Relaxed structures from a DFT study of an adlayer of NH3 on Hf/N-terminated HfN(100)

They can include metastable forms and reference structures, such as a clean host or a free molecule. Learned potentials proposed many of the starting structures, and made any amorphous part.

A slab (H30Hf40N50), relaxed in rev-vdW-DF2 with the first 40 atoms held:
120
Lattice="10.1277 0 0 0 10.1277 0 0 0 22.5" pbc="T T F"
N 0.01 0 6
Hf 5.074 0 6
N 3.048 1.013 6
Hf 8.112 1.013 6
Hf 1.023 2.026 6
N 6.087 2.026 6
Hf 4.061 3.038 6
N 9.125 3.038 6
N 2.035 4.051 6
Hf 7.099 4.051 6
Hf 0.01 5.064 6
N 5.074 5.064 6
Hf 3.048 6.077 6
N 8.112 6.077 6
N 1.023 7.089 6
Hf 6.087 7.089 6
N 4.061 8.102 6
Hf 9.125 8.102 6
Hf 2.035 9.115 6
N 7.099 9.115 6
Hf 0.01 0 8.265
N 5.074 0 8.265
Hf 3.048 1.013 8.265
N 8.112 1.013 8.265
N 1.023 2.026 8.265
Hf 6.087 2.026 8.265
N 4.061 3.038 8.265
Hf 9.125 3.038 8.265
Hf 2.035 4.051 8.265
N 7.099 4.051 8.265
N 0.01 5.064 8.265
Hf 5.074 5.064 8.265
N 3.048 6.077 8.265
Hf 8.112 6.077 8.265
Hf 1.023 7.089 8.265
N 6.087 7.089 8.265
Hf 4.061 8.102 8.265
N 9.125 8.102 8.265
N 2.035 9.115 8.265
Hf 7.099 9.115 8.265
N 0.009 0 10.543
Hf 5.074 0.003 10.537
N 3.049 1.014 10.542
Hf 8.112 1.014 10.539
Hf 1.022 2.024 10.538
N 6.087 2.026 10.543
Hf 4.061 3.039 10.54
N 9.125 3.039 10.54
N 2.034 4.051 10.542
Hf 7.098 4.052 10.542
Hf 0.008 5.062 10.54
N 5.074 5.066 10.543
Hf 3.047 6.074 10.539
N 8.112 6.076 10.542
N 1.023 7.089 10.541
Hf 6.087 7.088 10.541
N 4.061 8.104 10.536
Hf 9.124 8.101 10.541
Hf 2.033 9.114 10.537
N 7.099 9.116 10.538
Hf 4.061 8.112 12.744
Hf 7.104 9.124 12.748
N 5.07 0.002 12.826
Hf 3.046 1.014 12.758
N 8.108 1.012 12.832
N 1.02 2.022 12.828
Hf 6.081 2.03 12.763
N 4.061 3.035 12.835
Hf 9.129 3.025 12.756
Hf 2.038 4.051 12.759
N 7.098 4.054 12.834
N 0.008 5.06 12.825
Hf 5.073 5.071 12.758
N 3.046 6.072 12.829
Hf 8.111 6.073 12.761
Hf 1.021 7.097 12.76
N 6.084 7.089 12.834
N 9.121 8.102 12.84
N 2.032 9.111 12.83
Hf 0.011 10.12 12.765
H 3.456 6.814 14.886
H 1.304 2.888 15.114
H 8.017 3.724 15.125
H 4.672 3.775 15.061
H 0.323 5.928 15.084
H 6.353 8.021 15.107
H 2.229 10.001 15.088
N 9.928 0.091 15.184
H 8.911 0.256 15.245
N 2.931 0.626 15.172
N 6.167 1.907 15.216
N 8.92 3.227 15.176
N 1.956 3.685 15.173
N 4.945 4.762 15.188
N 8.05 6.277 15.211
N 0.891 6.784 15.171
N 3.829 7.734 15.172
N 6.708 8.985 15.167
H 6.933 1.237 15.38
H 8.406 7.232 15.378
H 5.875 9.55 15.376
H 3.784 0.171 15.527
H 7.066 6.283 15.518
H 5.326 1.487 15.643
H 2.827 3.303 15.565
H 0.24 0.881 15.682
H 9.56 3.861 15.677
H 1.706 6.518 15.741
H 3.08 8.212 15.689
H 8.785 2.433 15.819
H 6.382 2.708 15.829
H 5.788 4.755 15.783
H 4.213 5.189 15.774
H 0.359 7.436 15.771
H 10.104 9.393 15.781
H 2.614 1.246 15.93
H 1.591 4.318 15.901
H 8.526 5.691 15.914
H 4.574 7.562 15.859
H 7.317 9.036 15.998
